Relaxed structures: Fm-3m NaF(100) on I-42d SiO2(001)

5 cells of NaF(100) on 2 of SiO2(001), with [031] along [110]; the film is strained by −3.9% and −3.9% in the plane and +1.5% along its normal. The learned potential PET-MAD placed the film on the substrate, for up to three pairs of terminations. DFT then relaxed up to 6 Å on each side of the interface, with the rest of the substrate held and the rest of the film rigid, and the same atoms of each slab alone.

The interface (40 F, 40 Na, 40 O and 20 Si atoms), relaxed in r2SCAN+rVV10:
140
Lattice="4.8856 4.8856 0 -4.8856 4.8856 0 0 0 50.4" pbc="T T F"
O -2.706 3.161 7.157
O 2.179 3.161 7.157
Si -2.2 4.274 8.044
Si 2.685 4.274 8.044
O -0.682 4.529 8.46
O 4.204 4.529 8.46
O -3.099 5.303 8.904
O 1.787 5.303 8.904
Si -4.553 5.085 9.583
Si 0.332 5.085 9.583
O -0.258 1.563 10.198
O -0.257 6.449 10.198
O 0.553 3.999 10.758
O 0.553 8.884 10.758
Si 0.057 2.606 11.391
Si 0.057 7.491 11.391
O 1.199 1.95 12.322
O -1.257 2.931 12.259
O 1.199 6.835 12.322
O -1.257 7.817 12.259
Si -2.443 2.443 13.225
Si 2.443 2.443 13.225
O -2.97 3.664 14.137
O 1.916 3.664 14.137
O -1.916 6.107 14.137
O 2.97 6.107 14.137
Si -2.443 4.886 15.049
Si 2.443 4.886 15.049
O -1.221 4.358 15.962
O 3.664 4.359 15.962
O -3.664 5.413 15.962
O 1.221 5.413 15.962
Si 0 0 16.874
Si 0 4.886 16.874
O -0.527 1.221 17.786
O 0.527 3.664 17.786
O -0.527 6.107 17.786
O 0.527 8.55 17.786
Si 0 2.443 18.698
Si 0 7.329 18.698
O 1.204 1.881 19.587
O -1.206 2.987 19.607
O 1.228 6.93 19.664
O -1.229 7.706 19.68
Si 2.563 7.168 20.529
Si -2.446 7.105 20.552
O 3.059 5.703 21.013
O -2.132 5.736 21.336
O 2.036 3.327 21.646
O -2.486 3.199 21.851
Si 2.303 4.827 22.149
Si -2.44 4.674 22.509
O 0.905 5.512 22.495
O -3.899 4.831 23.223
O 3.26 4.796 23.465
O -1.338 4.885 23.663
O -0.375 7.383 23.685
Si 0.035 5.785 23.856
Si -0.258 8.951 23.887
O 0.782 5.46 25.185
F -0.22 9.258 25.471
Na 3.144 6.512 25.881
Na 2.11 3.489 26.355
F 0.223 2.39 26.599
F -2.669 3.467 26.686
Na -0.684 4.424 26.729
Na -3.505 5.457 26.871
F -1.59 6.547 26.853
Na 0.606 6.902 27.004
F 2.273 5.311 27.4
F -0.58 4.483 29.027
F -3.6 5.37 29.1
Na 0.34 2.488 29.203
Na -2.541 3.432 29.205
Na -1.615 6.398 29.234
F 0.356 7.382 29.186
Na 4.142 4.471 29.305
Na 1.434 5.398 29.409
F 2.274 3.384 29.463
F -1.541 1.578 29.593
F -2.586 3.488 31.613
Na -0.618 4.414 31.625
Na -3.566 5.426 31.593
F -1.584 6.358 31.592
Na 0.36 7.371 31.607
F 0.367 2.488 31.675
Na 2.318 3.441 31.685
F 4.27 4.426 31.654
F 1.32 5.41 31.679
Na 3.292 6.403 31.735
Na 0.358 2.479 33.975
Na -2.574 3.457 33.975
F 2.312 3.457 33.975
F -0.619 4.434 33.975
Na 4.266 4.434 33.975
F -3.551 5.411 33.975
Na 1.335 5.411 33.975
Na -1.596 6.388 33.975
F 3.289 6.388 33.975
F 0.358 7.365 33.975
F 0.358 2.479 36.282
F -2.574 3.457 36.282
Na 2.312 3.457 36.282
Na -0.619 4.434 36.282
F 4.266 4.434 36.282
Na -3.551 5.411 36.282
F 1.335 5.411 36.282
F -1.596 6.388 36.282
Na 3.289 6.388 36.282
Na 0.358 7.365 36.282
Na 0.358 2.479 38.588
Na -2.574 3.457 38.588
F 2.312 3.457 38.588
F -0.619 4.434 38.588
Na 4.266 4.434 38.588
F -3.551 5.411 38.588
Na 1.335 5.411 38.588
Na -1.596 6.388 38.588
F 3.289 6.388 38.588
F 0.358 7.365 38.588
F 0.365 2.483 40.903
F -2.566 3.461 40.903
Na 2.318 3.46 40.912
Na -0.614 4.437 40.912
F 4.273 4.438 40.903
Na -3.545 5.414 40.912
F 1.342 5.415 40.903
F -1.589 6.392 40.903
Na 3.295 6.391 40.912
Na 0.363 7.369 40.912
Na 0.358 2.477 43.213
Na -2.574 3.454 43.213
Na 4.266 4.431 43.213
Na 1.335 5.409 43.213
Na -1.597 6.386 43.213
F 2.313 3.455 43.258
F -0.619 4.432 43.258
F -3.55 5.409 43.258
F 3.29 6.386 43.258
F 0.358 7.363 43.258

The strained slab of Fm-3m NaF(100) alone (40 F and 40 Na atoms), relaxed in r2SCAN+rVV10:
80
Lattice="4.8856 4.8856 0 -4.8856 4.8856 0 0 0 30.24" pbc="T T F"
F 0.36 2.455 6.998
F -2.572 3.432 6.997
Na 2.314 3.432 7.017
Na -0.617 4.409 7.013
F 4.268 4.409 7
Na -3.549 5.386 7.015
F 1.337 5.386 6.999
F -1.594 6.363 7
Na 3.291 6.364 7.014
Na 0.36 7.341 7.018
Na 0.359 2.456 9.328
Na -2.571 3.433 9.329
F 2.314 3.433 9.334
F -0.617 4.41 9.333
Na 4.268 4.411 9.329
F -3.549 5.388 9.334
Na 1.336 5.388 9.326
Na -1.594 6.364 9.331
F 3.291 6.365 9.333
F 0.36 7.342 9.334
F 0.36 2.457 11.655
F -2.571 3.434 11.656
Na 2.314 3.434 11.655
Na -0.617 4.411 11.656
F 4.269 4.411 11.656
Na -3.548 5.388 11.656
F 1.337 5.389 11.655
F -1.594 6.365 11.656
Na 3.291 6.365 11.654
Na 0.36 7.343 11.657
Na 0.361 2.458 13.978
Na -2.57 3.435 13.978
F 2.315 3.435 13.978
F -0.616 4.412 13.978
Na 4.27 4.412 13.978
F -3.547 5.389 13.978
Na 1.338 5.389 13.978
Na -1.593 6.366 13.978
F 3.292 6.366 13.978
F 0.361 7.343 13.978
F 0.361 2.458 16.284
F -2.57 3.435 16.284
Na 2.315 3.435 16.284
Na -0.616 4.412 16.284
F 4.27 4.412 16.284
Na -3.547 5.389 16.284
F 1.338 5.389 16.284
F -1.593 6.366 16.284
Na 3.292 6.366 16.284
Na 0.361 7.343 16.284
Na 0.361 2.458 18.591
Na -2.57 3.435 18.591
F 2.315 3.435 18.591
F -0.616 4.412 18.591
Na 4.27 4.412 18.591
F -3.547 5.389 18.591
Na 1.338 5.389 18.591
Na -1.593 6.366 18.591
F 3.292 6.366 18.591
F 0.361 7.343 18.591
F 0.368 2.462 20.905
F -2.563 3.439 20.905
Na 2.321 3.438 20.915
Na -0.61 4.416 20.915
F 4.277 4.416 20.905
Na -3.542 5.393 20.915
F 1.345 5.393 20.905
F -1.586 6.37 20.905
Na 3.298 6.37 20.915
Na 0.367 7.347 20.915
Na 0.361 2.455 23.216
Na -2.57 3.433 23.216
Na 4.27 4.41 23.216
Na 1.338 5.387 23.216
Na -1.593 6.364 23.216
F 2.316 3.433 23.261
F -0.615 4.41 23.261
F -3.547 5.387 23.261
F 3.293 6.365 23.261
F 0.362 7.342 23.261
